Relaxed surfaces of NaTc3P2 (C2/m)

Miller indices refer to the conventional cell with roughly a = 11.9 Å, b = 3.9 Å, c = 9.2 Å, beta = 110.8°. A slab's termination, or an adsorbate's site, needn't be the most stable one. Unless it was free, the lattice is the bulk crystal's, which may come from another functional.

A (001) slab (4 Na, 8 P and 12 Tc atoms), relaxed in r2SCAN:
24
Lattice="3.9895 0 0 -1.9947 6.107 0 0 0 30.4639" pbc="T T F"
Na 0 4.799 7.664
P 0 0.516 8.77
P 1.995 2.971 8.777
Tc 1.995 0.829 10.127
Tc 0 2.654 10.118
Tc 1.995 4.799 10.324
Tc 0 4.802 11.791
Tc 0 0.822 11.997
Tc 1.995 2.659 11.964
P 1.995 0.506 13.343
P 0 2.977 13.297
Na 1.995 4.619 14.707
Na 0 1.488 15.757
P 0 5.601 17.121
P 1.995 3.13 17.167
Tc 0 3.448 18.5
Tc 1.995 5.285 18.467
Tc 1.995 1.305 18.673
Tc 0 1.308 20.14
Tc 1.995 3.453 20.345
Tc 0 5.278 20.336
P 0 3.136 21.687
P 1.995 5.591 21.694
Na 1.995 1.308 22.8
